Relaxed structures from a DFT study of Ti on Sn's site in SnO2 (P42/mnm)

They can include metastable forms and reference structures, such as a clean host or a free molecule. Learned potentials proposed many of the starting structures, and made any amorphous part.

A periodic cell (O80Sn39Ti, charge +1, net moment 1 μB), relaxed in HSE06:
120
Lattice="9.5091 -4.7546 -6.3757 -4.7546 -9.5091 6.3757 -9.5091 4.7546 -6.3757" pbc="T T T"
O 0.892 -0.893 -11.266
O 1.448 -3.266 -9.573
O -1.454 -1.454 -9.585
O -3.281 1.439 -9.577
O -0.928 -3.838 -7.971
O 3.827 -3.828 -7.975
Sn -2.374 -2.368 -7.969
Sn 2.381 -2.36 -7.973
O -3.831 -0.92 -7.971
O 0.92 -0.911 -7.99
O -5.674 0.93 -7.973
O -3.836 -5.713 -7.948
O -3.348 -8.107 -6.376
O -1.466 -6.22 -6.376
O 3.293 -6.208 -6.376
Sn -4.762 -4.738 -6.376
Sn 0.013 -4.737 -6.376
Sn 4.741 -4.75 -6.376
O -3.294 -3.3 -6.376
O 1.455 -3.28 -6.376
O 6.198 -3.299 -6.376
O -6.204 -1.463 -6.376
O -1.449 -1.456 -6.376
Sn -4.76 0.003 -6.376
Sn -0.001 -0.003 -6.376
O -8.046 1.451 -6.376
O -3.295 1.451 -6.376
O -5.649 -8.619 -4.89
O -0.945 -8.589 -4.803
O 3.831 -8.595 -4.779
Sn 7.098 -7.16 -4.766
Sn -7.126 -7.142 -4.794
Sn 2.378 -7.13 -4.78
O -3.836 -5.713 -4.804
O 0.912 -5.674 -4.78
O 5.674 -5.682 -4.788
O -5.676 -3.84 -4.775
O -0.928 -3.838 -4.781
O 3.827 -3.828 -4.777
Sn -7.133 -2.375 -4.781
Sn -2.374 -2.368 -4.783
Sn 2.381 -2.36 -4.779
O -8.581 -0.91 -4.782
O -3.831 -0.92 -4.78
O 0.92 -0.911 -4.761
O -5.674 0.93 -4.779
Sn -7.134 2.391 -4.795
Sn -2.318 -7.078 -4.731
O -1.473 -10.942 -3.203
Sn -4.749 -9.505 -3.227
Sn 0 -9.509 -3.186
Sn 4.747 -9.526 -3.186
O 6.208 -8.073 -3.17
O -3.291 -8.048 -3.207
O 1.446 -8.048 -3.191
O -6.194 -6.239 -3.2
O -1.439 -6.188 -3.151
O 3.298 -6.211 -3.189
Sn -9.509 -4.754 -3.19
Sn -4.762 -4.771 -3.19
Sn 4.753 -4.753 -3.188
Sn 0.017 -4.729 -3.18
O -8.063 -3.293 -3.185
O -3.302 -3.319 -3.206
O 1.448 -3.266 -3.178
O -6.211 -1.456 -3.188
O -1.454 -1.454 -3.167
O -10.948 -1.434 -3.225
Sn -9.492 0.025 -3.196
Sn -4.756 0.001 -3.188
O -3.281 1.439 -3.175
Sn 2.383 -11.897 -1.582
O 0.922 -10.437 -1.598
O -5.668 -8.594 -1.614
O -0.923 -8.588 -1.595
O 3.833 -8.595 -1.601
Sn -7.128 -7.146 -1.599
Sn -2.381 -7.14 -1.582
Sn 2.376 -7.129 -1.595
O -8.58 -5.675 -1.603
O -3.833 -5.682 -1.596
O 0.928 -5.665 -1.594
O -10.455 -3.834 -1.573
O -5.678 -3.84 -1.598
O -0.92 -3.816 -1.585
Sn -7.131 -2.376 -1.596
Sn -2.411 -2.405 -1.61
Sn 2.376 -2.363 -1.581
Sn -11.827 -2.323 -1.646
O -8.597 -0.919 -1.596
O -3.835 -0.928 -1.589
O 0.892 -0.893 -1.486
O -1.457 -10.954 0
O 3.294 -10.953 0
Sn 0.01 -9.512 0
O -3.306 -8.059 0
O 1.458 -8.052 0
O -10.945 -6.208 0
O -6.213 -6.223 0
O -1.457 -6.21 0
Sn -9.483 -4.766 0
Sn -4.767 -4.766 0
Sn 0.002 -4.756 0
O -8.055 -3.296 0
O -3.304 -3.306 0
O -1.463 -1.454 0
Ti -0.157 -0.155 0
O 0.922 -10.437 1.598
O -5.668 -8.594 1.614
O -0.923 -8.588 1.594
Sn -7.128 -7.146 1.599
Sn -2.381 -7.14 1.582
O -8.58 -5.675 1.603
O -3.833 -5.682 1.596
O -0.92 -3.816 1.585
O -1.473 -10.941 3.202
Sn -4.749 -9.505 3.226
O -3.291 -8.048 3.207
O -6.194 -6.239 3.2
O -5.65 -8.62 4.889

A periodic cell (O80Sn39Ti), relaxed in HSE06:
120
Lattice="9.5091 -4.7546 -6.3757 -4.7546 -9.5091 6.3757 -9.5091 4.7546 -6.3757" pbc="T T T"
O 0.897 -0.898 -11.242
O 1.437 -3.286 -9.572
O -1.449 -1.445 -9.572
Sn 0 0 -9.596
O -3.281 1.447 -9.571
O -3.833 -5.678 -7.966
O -0.928 -3.833 -7.97
O 3.824 -3.829 -7.974
Sn -2.379 -2.371 -7.972
Sn 2.367 -2.374 -7.973
O -3.834 -0.916 -7.969
O 0.916 -0.918 -7.983
O -5.678 0.931 -7.975
O -3.341 -8.096 -6.376
O -1.465 -6.223 -6.376
O 3.298 -6.208 -6.376
Sn -0.008 -4.757 -6.376
Sn -4.754 -4.749 -6.376
Sn 4.748 -4.745 -6.376
O -3.298 -3.294 -6.376
O 1.446 -3.296 -6.376
O 6.195 -3.285 -6.376
O -6.214 -1.45 -6.376
O -1.455 -1.453 -6.376
Sn -4.761 0.012 -6.376
Sn 0 0.001 -6.376
O -8.044 1.437 -6.376
O -3.292 1.457 -6.376
O -5.651 -8.61 -4.866
O -0.925 -8.597 -4.787
O 3.836 -8.588 -4.782
Sn -2.393 -7.152 -4.794
Sn -7.116 -7.142 -4.79
Sn 2.377 -7.131 -4.782
Sn 7.148 -7.11 -4.794
O -3.832 -5.678 -4.786
O 0.918 -5.674 -4.782
O 5.68 -5.666 -4.786
O -5.669 -3.826 -4.779
O -0.928 -3.833 -4.782
O 3.824 -3.829 -4.778
Sn -7.132 -2.377 -4.781
Sn -2.379 -2.371 -4.78
Sn 2.367 -2.374 -4.779
O -8.595 -0.928 -4.779
O -3.834 -0.916 -4.783
O 0.916 -0.918 -4.769
O -5.678 0.931 -4.777
Sn -7.147 2.389 -4.79
O -1.473 -10.955 -3.196
Sn 0.001 -9.513 -3.188
Sn 4.765 -9.504 -3.188
O -3.306 -8.062 -3.196
O 1.456 -8.055 -3.19
O 6.219 -8.042 -3.197
O -6.192 -6.222 -3.196
O -1.464 -6.22 -3.197
O 3.299 -6.208 -3.189
Sn -9.509 -4.758 -3.188
Sn -0.01 -4.758 -3.188
Sn -4.744 -4.75 -3.188
Sn 4.754 -4.75 -3.188
O -8.053 -3.3 -3.187
O -3.291 -3.288 -3.179
O 1.437 -3.286 -3.18
O -10.973 -1.465 -3.179
O -6.211 -1.453 -3.187
O -1.449 -1.446 -3.181
Sn -9.519 -0.003 -3.188
Sn -4.755 0.005 -3.188
Sn 0 0 -3.156
O -3.281 1.447 -3.181
Sn 2.393 -11.896 -1.586
O 0.923 -10.439 -1.599
O -5.67 -8.59 -1.607
O -0.921 -8.592 -1.594
O 3.84 -8.581 -1.598
Sn -7.121 -7.134 -1.597
Sn -2.375 -7.137 -1.597
Sn 2.377 -7.131 -1.595
O -8.579 -5.679 -1.598
O -3.826 -5.675 -1.594
O 0.914 -5.682 -1.598
O -10.434 -3.842 -1.59
O -5.673 -3.834 -1.594
O -0.922 -3.83 -1.59
Sn -11.902 -2.398 -1.582
Sn -7.132 -2.377 -1.594
Sn -2.361 -2.356 -1.582
Sn 2.362 -2.366 -1.586
O -8.591 -0.92 -1.594
O -3.829 -0.911 -1.59
O 0.897 -0.898 -1.51
O -1.463 -10.964 0
O 3.29 -10.945 0
Sn 0.006 -9.52 0
O -3.299 -8.055 0
O 1.459 -8.058 0
O -10.949 -6.223 0
O -6.2 -6.212 0
O -1.456 -6.214 0
Sn -9.503 -4.763 0
Sn -4.746 -4.75 0
Sn -0.001 -4.759 0
O -8.053 -3.3 0
O -3.29 -3.284 0
O -1.413 -1.411 0
O 0.923 -10.439 1.599
O -5.67 -8.59 1.607
O -0.921 -8.592 1.593
Sn -7.121 -7.134 1.597
Sn -2.375 -7.137 1.596
O -8.579 -5.679 1.598
O -3.826 -5.675 1.594
O -0.922 -3.83 1.59
O -1.473 -10.954 3.195
O -3.306 -8.062 3.195
O -6.192 -6.221 3.196
O -5.651 -8.61 4.865
Ti -4.755 -9.508 6.376

A periodic cell (O80Sn39Ti, charge +1, net moment 1 μB), relaxed in DD-r2SCAN (24.3% exact exchange):
120
Lattice="9.4416 -4.7208 -6.343 -4.7208 -9.4416 6.343 -9.4416 4.7208 -6.343" pbc="T T T"
O 0.889 -0.89 -11.204
O 1.437 -3.245 -9.523
O -1.442 -1.443 -9.535
O -3.26 1.426 -9.527
O -3.807 -5.676 -7.905
O -0.923 -3.81 -7.93
O 3.797 -3.799 -7.934
Sn -2.357 -2.352 -7.927
Sn 2.364 -2.343 -7.932
O -3.802 -0.916 -7.93
O 0.916 -0.906 -7.949
O -5.636 0.925 -7.931
O -3.322 -8.048 -6.343
O -1.453 -6.173 -6.343
O 3.27 -6.163 -6.343
Sn -4.729 -4.704 -6.343
Sn 0.012 -4.704 -6.343
Sn 4.707 -4.717 -6.343
O -3.273 -3.28 -6.343
O 1.443 -3.259 -6.343
O 6.151 -3.279 -6.343
O -6.158 -1.452 -6.343
O -1.437 -1.445 -6.343
Sn -4.726 0.002 -6.343
Sn -0.001 -0.004 -6.343
O -7.991 1.439 -6.343
O -3.274 1.438 -6.343
O -5.612 -8.556 -4.861
O -0.941 -8.526 -4.779
O 3.801 -8.533 -4.753
Sn -7.076 -7.093 -4.769
Sn 2.361 -7.08 -4.755
O -3.808 -5.676 -4.78
O 0.907 -5.636 -4.755
O 5.634 -5.645 -4.762
O -5.638 -3.812 -4.75
O -0.923 -3.81 -4.755
O 3.797 -3.799 -4.752
Sn -7.082 -2.359 -4.756
Sn -2.356 -2.352 -4.758
Sn 2.364 -2.343 -4.754
O -8.517 -0.906 -4.758
O -3.802 -0.916 -4.755
O -5.636 0.925 -4.754
Sn -7.083 2.374 -4.77
Sn 7.046 -7.112 -4.74
Sn -2.298 -7.024 -4.703
O 0.916 -0.906 -4.737
O -1.46 -10.863 -3.186
Sn 4.713 -9.459 -3.169
Sn -4.715 -9.438 -3.21
Sn 0 -9.442 -3.169
O -3.268 -7.993 -3.191
O 1.433 -7.993 -3.174
O 6.161 -8.02 -3.152
O -6.149 -6.194 -3.183
O 3.276 -6.165 -3.172
Sn -9.442 -4.721 -3.173
Sn -4.729 -4.739 -3.174
Sn 0.018 -4.695 -3.163
Sn 4.719 -4.72 -3.171
O -8.008 -3.272 -3.169
O -3.281 -3.299 -3.191
O 1.437 -3.245 -3.162
O -10.867 -1.421 -3.211
O -6.165 -1.444 -3.171
O -1.442 -1.443 -3.15
Sn -9.423 0.025 -3.18
Sn -4.723 0.001 -3.172
O -3.26 1.426 -3.158
O -1.426 -6.141 -3.132
Sn 2.366 -11.813 -1.574
O 0.917 -10.365 -1.589
O -5.629 -8.532 -1.605
O -0.918 -8.526 -1.586
O 3.803 -8.533 -1.592
Sn -7.079 -7.097 -1.591
Sn -2.365 -7.091 -1.573
Sn 2.359 -7.08 -1.587
O -8.517 -5.637 -1.595
O -3.805 -5.645 -1.588
O 0.924 -5.627 -1.585
O -10.383 -3.805 -1.564
O -5.64 -3.812 -1.589
O -0.916 -3.788 -1.577
Sn -7.081 -2.36 -1.587
Sn -2.396 -2.391 -1.602
Sn -11.739 -2.303 -1.64
Sn 2.359 -2.347 -1.573
O -8.534 -0.916 -1.587
O -3.807 -0.924 -1.58
O 0.889 -0.89 -1.481
O -1.445 -10.875 0
O 3.273 -10.874 0
Sn 0.01 -9.445 0
O -3.285 -8.004 0
O 1.446 -7.997 0
O -10.866 -6.161 0
O -6.168 -6.178 0
O -1.445 -6.165 0
Sn -9.415 -4.733 0
Sn -4.734 -4.734 0
Sn 0.002 -4.723 0
O -8 -3.275 0
O -3.285 -3.287 0
O -1.456 -1.447 0
Ti -0.158 -0.156 0
O 0.917 -10.366 1.59
O -5.629 -8.532 1.606
O -0.918 -8.525 1.587
Sn -7.079 -7.097 1.591
Sn -2.365 -7.091 1.573
O -8.517 -5.637 1.595
O -3.805 -5.644 1.588
O -0.916 -3.788 1.577
O -1.46 -10.863 3.186
Sn -4.715 -9.438 3.21
O -3.268 -7.993 3.192
O -6.149 -6.194 3.184
O -5.613 -8.556 4.861

A periodic cell (O80Sn39Ti), relaxed in DD-r2SCAN (24.3% exact exchange):
120
Lattice="9.4416 -4.7208 -6.343 -4.7208 -9.4416 6.343 -9.4416 4.7208 -6.343" pbc="T T T"
O 0.894 -0.896 -11.179
O 1.426 -3.266 -9.522
O -1.438 -1.435 -9.521
Sn 0 0 -9.545
O -3.261 1.434 -9.521
O -3.804 -5.641 -7.925
O -0.923 -3.804 -7.929
O 3.795 -3.801 -7.932
Sn -2.362 -2.355 -7.931
Sn 2.35 -2.358 -7.931
O -3.805 -0.912 -7.928
O 0.911 -0.914 -7.941
O -5.639 0.926 -7.934
O -3.318 -8.039 -6.343
O -1.452 -6.177 -6.343
O 3.277 -6.162 -6.343
Sn -4.72 -4.716 -6.343
Sn -0.008 -4.724 -6.343
Sn 4.715 -4.712 -6.343
O -3.277 -3.273 -6.343
O 1.434 -3.275 -6.343
O 6.149 -3.264 -6.343
O -6.168 -1.438 -6.343
O -1.443 -1.441 -6.343
Sn -4.727 0.011 -6.343
Sn 0 0 -6.343
O -7.989 1.425 -6.343
O -3.27 1.444 -6.343
O -5.615 -8.545 -4.836
O -0.921 -8.534 -4.761
O 3.807 -8.526 -4.757
Sn -7.067 -7.091 -4.765
Sn -2.376 -7.101 -4.768
Sn 2.36 -7.081 -4.757
Sn 7.096 -7.061 -4.768
O -3.804 -5.641 -4.761
O 0.914 -5.636 -4.757
O 5.641 -5.628 -4.761
O -5.631 -3.797 -4.754
O -0.923 -3.804 -4.757
O 3.795 -3.801 -4.753
Sn -7.081 -2.36 -4.756
Sn -2.362 -2.355 -4.755
Sn 2.35 -2.358 -4.754
O -8.532 -0.923 -4.754
O -3.805 -0.912 -4.758
O -5.64 0.926 -4.752
Sn -7.096 2.37 -4.765
O 0.911 -0.914 -4.745
O -1.46 -10.876 -3.178
Sn 0 -9.445 -3.171
Sn 4.73 -9.438 -3.171
O -3.284 -8.007 -3.178
O 1.443 -8 -3.173
O 6.172 -7.988 -3.18
O -6.147 -6.175 -3.179
O -1.451 -6.174 -3.18
O 3.277 -6.162 -3.173
Sn -9.441 -4.725 -3.171
Sn -4.711 -4.717 -3.171
Sn -0.01 -4.724 -3.171
Sn 4.72 -4.717 -3.171
O -7.998 -3.279 -3.17
O -3.27 -3.268 -3.163
O 1.426 -3.266 -3.163
O -10.893 -1.453 -3.163
O -6.164 -1.442 -3.17
O -1.438 -1.435 -3.165
Sn -9.451 -0.004 -3.171
Sn -4.721 0.004 -3.171
O -3.261 1.435 -3.164
Sn 0 0 -3.14
Sn 2.375 -11.812 -1.578
O 0.919 -10.367 -1.59
O -5.632 -8.528 -1.598
O -0.916 -8.529 -1.585
O 3.811 -8.518 -1.589
Sn -7.071 -7.083 -1.588
Sn -2.359 -7.086 -1.588
Sn 2.36 -7.081 -1.586
O -8.516 -5.641 -1.589
O -3.798 -5.637 -1.585
O 0.91 -5.644 -1.589
O -10.362 -3.813 -1.581
O -5.635 -3.805 -1.585
O -0.917 -3.801 -1.582
Sn -11.817 -2.38 -1.574
Sn -7.081 -2.36 -1.586
Sn 2.346 -2.35 -1.578
Sn -2.345 -2.34 -1.574
O -8.528 -0.916 -1.585
O -3.8 -0.907 -1.581
O 0.894 -0.896 -1.507
O -1.451 -10.885 0
O 3.268 -10.866 0
Sn 0.006 -9.452 0
O -3.278 -8 0
O 1.447 -8.003 0
O -10.87 -6.178 0
O -6.155 -6.166 0
O -1.444 -6.168 0
Sn -9.436 -4.729 0
Sn -4.713 -4.717 0
Sn -0.001 -4.726 0
O -7.998 -3.279 0
O -3.269 -3.264 0
O -1.403 -1.402 0
Ti 0 0 0
O 0.918 -10.367 1.591
O -5.632 -8.528 1.598
O -0.916 -8.529 1.585
Sn -7.071 -7.083 1.589
Sn -2.359 -7.086 1.588
O -8.516 -5.641 1.59
O -3.798 -5.637 1.586
O -0.917 -3.801 1.582
O -1.46 -10.876 3.179
O -3.283 -8.007 3.178
O -6.147 -6.175 3.18
O -5.615 -8.546 4.836

A periodic cell (O80Sn39Ti), relaxed in r2SCAN:
120
Lattice="9.5192 -4.7596 -6.4013 -4.7596 -9.5192 6.4013 -9.5192 4.7596 -6.4013" pbc="T T T"
O 0.9 -0.902 -11.285
O 1.438 -3.292 -9.61
O -1.45 -1.447 -9.61
Sn 0 0 -9.634
O -3.286 1.446 -9.609
O -3.836 -5.686 -7.997
O -0.93 -3.836 -8.002
O 3.827 -3.833 -8.006
Sn -2.382 -2.374 -8.004
Sn 2.37 -2.377 -8.005
O -3.837 -0.918 -8.001
O 0.918 -0.92 -8.014
O -5.685 0.933 -8.007
O -3.344 -8.104 -6.401
O -1.464 -6.227 -6.401
O 3.302 -6.214 -6.401
Sn -4.759 -4.754 -6.401
Sn -0.008 -4.762 -6.401
Sn 4.753 -4.75 -6.401
O -3.303 -3.299 -6.401
O 1.446 -3.3 -6.401
O 6.199 -3.288 -6.401
O -6.219 -1.451 -6.401
O -1.456 -1.454 -6.401
Sn -4.766 0.012 -6.401
Sn 0 0 -6.401
O -8.052 1.436 -6.401
O -3.296 1.456 -6.401
O -5.66 -8.617 -4.884
O -0.927 -8.605 -4.806
O 3.838 -8.597 -4.801
Sn -2.395 -7.159 -4.813
Sn -7.125 -7.149 -4.808
Sn 2.38 -7.139 -4.801
Sn 7.154 -7.12 -4.813
O -3.836 -5.686 -4.805
O 0.921 -5.681 -4.801
O 5.686 -5.673 -4.806
O -5.676 -3.829 -4.797
O -0.93 -3.836 -4.801
O 3.827 -3.833 -4.797
Sn -7.139 -2.38 -4.8
Sn -2.382 -2.374 -4.798
Sn 2.37 -2.377 -4.798
O -8.603 -0.93 -4.797
O -3.837 -0.918 -4.801
O 0.918 -0.92 -4.788
O -5.685 0.932 -4.796
Sn -7.154 2.39 -4.808
O -1.473 -10.965 -3.208
Sn 0 -9.523 -3.201
Sn 4.769 -9.515 -3.2
O -3.31 -8.072 -3.209
O 1.456 -8.064 -3.202
O 6.224 -8.053 -3.209
O -6.198 -6.227 -3.209
O -1.464 -6.226 -3.21
O 3.303 -6.214 -3.202
Sn -9.519 -4.764 -3.2
Sn -4.75 -4.756 -3.201
Sn -0.01 -4.763 -3.2
Sn 4.759 -4.755 -3.201
O -8.063 -3.305 -3.199
O -3.295 -3.293 -3.191
O 1.438 -3.291 -3.192
O -10.984 -1.466 -3.191
O -6.216 -1.454 -3.199
O -1.45 -1.447 -3.192
Sn -9.529 -0.004 -3.201
Sn -4.76 0.004 -3.2
Sn 0 0 -3.168
O -3.286 1.447 -3.193
Sn 2.394 -11.909 -1.592
O 0.925 -10.451 -1.605
O -5.678 -8.599 -1.613
O -0.923 -8.6 -1.6
O 3.843 -8.588 -1.604
Sn -7.129 -7.142 -1.603
Sn -2.378 -7.145 -1.603
Sn 2.38 -7.139 -1.601
O -8.587 -5.686 -1.604
O -3.83 -5.683 -1.6
O 0.916 -5.69 -1.604
O -10.446 -3.846 -1.595
O -5.681 -3.838 -1.6
O -0.924 -3.833 -1.596
Sn -11.914 -2.399 -1.588
Sn -7.14 -2.38 -1.6
Sn -2.365 -2.36 -1.588
Sn 2.365 -2.37 -1.592
O -8.598 -0.922 -1.6
O -3.833 -0.914 -1.595
O 0.9 -0.902 -1.517
O -1.463 -10.975 0
O 3.293 -10.954 0
Sn 0.006 -9.53 0
O -3.304 -8.065 0
O 1.46 -8.068 0
O -10.958 -6.231 0
O -6.206 -6.219 0
O -1.457 -6.22 0
Sn -9.513 -4.769 0
Sn -4.752 -4.757 0
Sn 0 -4.765 0
O -8.062 -3.305 0
O -3.296 -3.291 0
O -1.416 -1.415 0
Ti 0 0 0
O 0.925 -10.451 1.606
O -5.678 -8.599 1.613
O -0.923 -8.6 1.6
Sn -7.129 -7.142 1.604
Sn -2.378 -7.145 1.603
O -8.587 -5.686 1.605
O -3.83 -5.683 1.601
O -0.924 -3.833 1.596
O -1.473 -10.965 3.208
O -3.31 -8.072 3.209
O -6.198 -6.227 3.209
O -5.66 -8.617 4.884

A periodic cell (O80Sn39Ti, charge +1, net moment 1 μB), relaxed in HSEsol:
120
Lattice="9.4363 -4.7181 -6.3447 -4.7181 -9.4363 6.3447 -9.4363 4.7181 -6.3447" pbc="T T T"
O 0.89 -0.884 -11.212
O 1.434 -3.242 -9.527
O -1.441 -1.442 -9.539
O -3.255 1.425 -9.53
O 0.914 -0.905 -7.951
O -3.809 -5.671 -7.908
O -0.923 -3.809 -7.932
O 3.796 -3.798 -7.936
Sn -2.355 -2.35 -7.93
Sn 2.361 -2.343 -7.934
O -3.8 -0.914 -7.932
O -5.632 0.923 -7.934
O -3.326 -8.049 -6.344
O -1.455 -6.173 -6.344
O 3.268 -6.16 -6.345
Sn -4.727 -4.7 -6.345
Sn 0.01 -4.703 -6.344
Sn 4.704 -4.713 -6.344
O -3.27 -3.276 -6.344
O 1.442 -3.258 -6.344
O 6.15 -3.275 -6.344
O -6.156 -1.451 -6.345
O -1.437 -1.445 -6.345
Sn -4.723 0.003 -6.344
Sn -0.001 -0.004 -6.344
O -7.986 1.438 -6.344
O -3.271 1.438 -6.344
O -5.603 -8.549 -4.866
O -0.941 -8.526 -4.78
O 3.8 -8.529 -4.755
Sn -7.071 -7.087 -4.77
Sn 2.359 -7.076 -4.757
O -3.809 -5.672 -4.782
O 0.905 -5.633 -4.757
O 5.631 -5.639 -4.764
O -5.633 -3.809 -4.751
O -0.923 -3.809 -4.757
O 3.796 -3.798 -4.753
Sn -7.079 -2.357 -4.757
Sn -2.355 -2.35 -4.759
Sn 2.361 -2.343 -4.755
O -8.515 -0.906 -4.758
O -3.8 -0.914 -4.757
O -5.632 0.923 -4.755
Sn -7.079 2.372 -4.771
Sn 7.045 -7.104 -4.745
Sn -2.304 -7.029 -4.71
O 0.914 -0.905 -4.738
O -1.461 -10.858 -3.186
Sn 4.712 -9.453 -3.17
Sn -4.712 -9.433 -3.21
Sn 0 -9.437 -3.17
O -3.268 -7.989 -3.191
O 1.433 -7.987 -3.175
O 6.16 -8.012 -3.154
O -6.146 -6.191 -3.184
O 3.273 -6.162 -3.173
Sn -9.437 -4.719 -3.174
Sn -4.725 -4.734 -3.174
Sn 0.015 -4.695 -3.164
Sn 4.717 -4.718 -3.172
O -8.003 -3.269 -3.169
O -3.276 -3.294 -3.19
O 1.434 -3.242 -3.162
O -10.865 -1.424 -3.207
O -6.163 -1.444 -3.171
O -1.44 -1.442 -3.15
Sn -9.421 0.023 -3.18
Sn -4.72 0 -3.172
O -3.255 1.425 -3.158
O -1.429 -6.142 -3.138
Sn 2.365 -11.805 -1.574
O 0.915 -10.359 -1.59
O -5.625 -8.528 -1.606
O -0.917 -8.522 -1.587
O 3.803 -8.527 -1.594
Sn -7.074 -7.092 -1.591
Sn -2.363 -7.086 -1.574
Sn 2.358 -7.075 -1.587
O -8.512 -5.634 -1.596
O -3.803 -5.64 -1.588
O 0.921 -5.624 -1.586
O -10.377 -3.808 -1.564
O -5.636 -3.811 -1.589
O -0.914 -3.787 -1.577
Sn -7.077 -2.358 -1.587
Sn -2.391 -2.386 -1.6
Sn -11.741 -2.31 -1.634
Sn 2.358 -2.346 -1.573
O -8.531 -0.915 -1.587
O -3.805 -0.921 -1.58
O 0.89 -0.884 -1.477
O -1.446 -10.87 0
O 3.267 -10.865 0
Sn 0.009 -9.44 0
O -3.281 -7.998 0
O 1.446 -7.992 0
O -10.857 -6.164 0
O -6.164 -6.175 0
O -1.446 -6.162 0
Sn -9.409 -4.732 0
Sn -4.73 -4.73 0
Sn 0.001 -4.72 0
O -7.994 -3.273 0
O -3.28 -3.283 0
O -1.45 -1.442 0
Ti -0.148 -0.146 0
O 0.915 -10.359 1.591
O -5.625 -8.529 1.606
O -0.917 -8.522 1.587
Sn -7.074 -7.092 1.592
Sn -2.363 -7.086 1.575
O -8.512 -5.634 1.597
O -3.803 -5.64 1.589
O -0.914 -3.787 1.578
O -1.461 -10.858 3.187
Sn -4.712 -9.433 3.211
O -3.268 -7.989 3.192
O -6.146 -6.191 3.184
O -5.604 -8.549 4.866

A periodic cell (O80Sn39Ti), relaxed in HSEsol:
120
Lattice="9.4363 -4.7181 -6.3447 -4.7181 -9.4363 6.3447 -9.4363 4.7181 -6.3447" pbc="T T T"
O 0.891 -0.893 -11.187
O 1.425 -3.262 -9.525
O -1.437 -1.434 -9.524
Sn 0 0 -9.549
O -3.257 1.434 -9.524
O -3.803 -5.636 -7.927
O -0.922 -3.803 -7.931
O 3.794 -3.799 -7.935
Sn -2.361 -2.353 -7.933
Sn 2.348 -2.356 -7.934
O -3.804 -0.91 -7.93
O 0.909 -0.912 -7.944
O -5.636 0.925 -7.936
O -3.317 -8.036 -6.345
O -1.452 -6.175 -6.345
O 3.274 -6.16 -6.345
Sn -4.718 -4.713 -6.345
Sn -0.009 -4.721 -6.345
Sn 4.711 -4.709 -6.345
O -3.274 -3.27 -6.344
O 1.433 -3.272 -6.344
O 6.145 -3.26 -6.345
O -6.166 -1.438 -6.345
O -1.444 -1.441 -6.345
Sn -4.725 0.012 -6.345
Sn 0 0 -6.345
O -7.983 1.424 -6.344
O -3.267 1.444 -6.344
O -5.609 -8.543 -4.842
O -0.919 -8.531 -4.763
O 3.805 -8.522 -4.759
Sn -7.062 -7.088 -4.766
Sn -2.375 -7.098 -4.771
Sn 2.359 -7.077 -4.758
Sn 7.093 -7.056 -4.771
O -3.802 -5.636 -4.762
O 0.913 -5.632 -4.758
O 5.637 -5.623 -4.763
O -5.626 -3.796 -4.755
O -0.922 -3.803 -4.758
O 3.794 -3.799 -4.754
Sn -7.077 -2.359 -4.758
Sn -2.361 -2.353 -4.756
Sn 2.348 -2.356 -4.755
O -8.528 -0.922 -4.755
O -3.804 -0.91 -4.759
O -5.636 0.925 -4.753
Sn -7.093 2.37 -4.766
O 0.909 -0.912 -4.745
O -1.461 -10.87 -3.179
Sn 0 -9.44 -3.172
Sn 4.728 -9.432 -3.172
O -3.281 -8.002 -3.18
O 1.444 -7.994 -3.173
O 6.17 -7.982 -3.181
O -6.143 -6.174 -3.181
O -1.452 -6.172 -3.182
O 3.274 -6.16 -3.174
Sn -9.436 -4.722 -3.172
Sn -4.708 -4.714 -3.172
Sn -0.01 -4.722 -3.172
Sn 4.718 -4.714 -3.172
O -7.993 -3.276 -3.171
O -3.266 -3.264 -3.163
O 1.425 -3.262 -3.164
O -10.888 -1.454 -3.163
O -6.162 -1.442 -3.171
O -1.437 -1.434 -3.165
Sn -9.447 -0.004 -3.172
Sn -4.719 0.005 -3.172
O -3.257 1.434 -3.165
Sn 0 0 -3.14
Sn 2.375 -11.806 -1.578
O 0.917 -10.361 -1.591
O -5.628 -8.524 -1.599
O -0.915 -8.526 -1.585
O 3.81 -8.514 -1.59
Sn -7.067 -7.08 -1.589
Sn -2.357 -7.083 -1.588
Sn 2.359 -7.077 -1.587
O -8.512 -5.637 -1.59
O -3.796 -5.633 -1.586
O 0.908 -5.64 -1.59
O -10.356 -3.813 -1.581
O -5.631 -3.804 -1.586
O -0.916 -3.8 -1.582
Sn -11.811 -2.38 -1.574
Sn -7.077 -2.359 -1.586
Sn -2.343 -2.338 -1.574
Sn 2.343 -2.348 -1.578
O -8.524 -0.914 -1.586
O -3.799 -0.905 -1.581
O 0.891 -0.893 -1.502
O -1.451 -10.88 0
O 3.264 -10.86 0
Sn 0.006 -9.448 0
O -3.275 -7.995 0
O 1.447 -7.998 0
O -10.864 -6.176 0
O -6.152 -6.164 0
O -1.444 -6.166 0
Sn -9.43 -4.727 0
Sn -4.71 -4.714 0
Sn -0.001 -4.723 0
O -7.992 -3.276 0
O -3.266 -3.261 0
O -1.401 -1.4 0
Ti 0 0 0
O 0.917 -10.361 1.592
O -5.628 -8.524 1.599
O -0.915 -8.526 1.585
Sn -7.067 -7.08 1.589
Sn -2.357 -7.083 1.589
O -8.512 -5.637 1.59
O -3.796 -5.633 1.586
O -0.916 -3.8 1.582
O -1.462 -10.87 3.18
O -3.281 -8.002 3.18
O -6.143 -6.174 3.181
O -5.609 -8.543 4.842
